Relaxed point defects in V4GaSnC2 (Pmmn)

Each is one defect in a periodic cell, named by the atoms that it adds and removes. Nearby atoms may have rearranged, and its site needn't be the most stable one. Unless it was free, the lattice is the bulk crystal's, which may come from another functional.

One Ga vacancy (C24Ga11Sn12V48), relaxed in r2SCAN:
95
Lattice="0 0 10.3394 -8.9944 0 -5.1697 0 -12.9231 0" pbc="T T T"
V -8.245 -11.94 -3.03
V -8.245 -7.445 -3.03
Sn -8.245 -3.231 -2.988
Sn -5.238 -3.231 -2.989
Sn -6.804 -9.692 -2.336
V -6.736 -5.402 -2.12
V -3.738 -5.42 -2.127
V -6.736 -1.059 -2.12
V -3.738 -1.041 -2.127
C -8.245 -12.903 -1.292
C -5.245 -12.901 -1.287
C -2.241 -12.902 -1.282
C -8.245 -6.481 -1.292
C -5.245 -6.484 -1.287
C -2.241 -6.483 -1.282
V -0.759 -11.898 -0.402
V -6.745 -11.829 -0.418
V -3.752 -11.842 -0.41
V -6.745 -7.555 -0.418
V -3.752 -7.543 -0.41
V -0.759 -7.487 -0.402
Ga -6.746 -3.231 -0.418
Ga -3.759 -3.231 -0.428
Ga -0.755 -3.231 -0.434
Ga -8.245 -9.692 0.431
Ga -5.291 -9.692 0.426
Ga -2.191 -9.692 0.408
V -8.245 -5.399 0.406
V -5.251 -5.392 0.411
V -2.262 -5.372 0.413
V -8.245 -1.062 0.406
V -5.251 -1.069 0.411
V -2.262 -1.09 0.413
C -6.748 -12.92 1.283
C -6.748 -6.465 1.283
C -3.754 -6.452 1.289
C -0.759 -6.411 1.294
C -0.759 -0.05 1.294
C -3.754 -0.01 1.289
V -8.245 -11.862 2.147
V -5.249 -11.863 2.132
V -2.241 -11.88 2.125
V -8.245 -7.523 2.147
V -5.249 -7.522 2.132
V -2.241 -7.505 2.125
Sn -8.245 -3.231 2.161
Sn -5.245 -3.231 2.17
Sn -2.257 -3.231 2.18
Sn -0.692 -9.692 2.833
Sn -3.729 -9.692 2.989
V -6.747 -5.41 3.026
V -3.757 -5.42 3.042
V -6.747 -1.051 3.026
V -3.757 -1.041 3.042
Sn -6.781 -9.692 3.136
V -0.759 -5.402 3.05
V -0.759 -1.059 3.05
C -5.255 -12.902 3.887
C -2.25 -12.901 3.883
C -8.245 -6.462 3.879
C -5.255 -6.483 3.887
C -2.25 -6.484 3.883
C -8.245 0 3.879
Ga -6.74 -3.231 4.736
Ga -3.737 -3.231 4.742
V -6.736 -11.898 4.768
V -3.743 -11.842 4.759
V -0.75 -11.829 4.751
V -0.75 -7.555 4.751
V -6.736 -7.487 4.768
V -3.743 -7.543 4.759
Ga -0.749 -3.231 4.752
Ga -5.304 -9.692 5.577
Ga -2.204 -9.692 5.596
V -8.245 -5.361 5.575
V -5.234 -5.372 5.583
V -2.244 -5.392 5.581
V -8.245 -1.1 5.575
V -5.234 -1.09 5.583
V -2.244 -1.069 5.581
C -0.747 -12.92 6.452
C -3.742 -6.452 6.458
C -0.747 -6.465 6.452
C -6.736 -6.411 6.463
C -6.736 -0.05 6.463
C -3.742 -0.01 6.458
V -5.254 -11.88 7.295
V -2.247 -11.863 7.302
V -5.254 -7.505 7.295
V -2.247 -7.522 7.302
Sn -2.25 -3.231 7.34
Sn -3.766 -9.692 8.158
V -0.748 -5.41 8.196
V -0.748 -1.051 8.196
Sn -0.714 -9.692 8.305
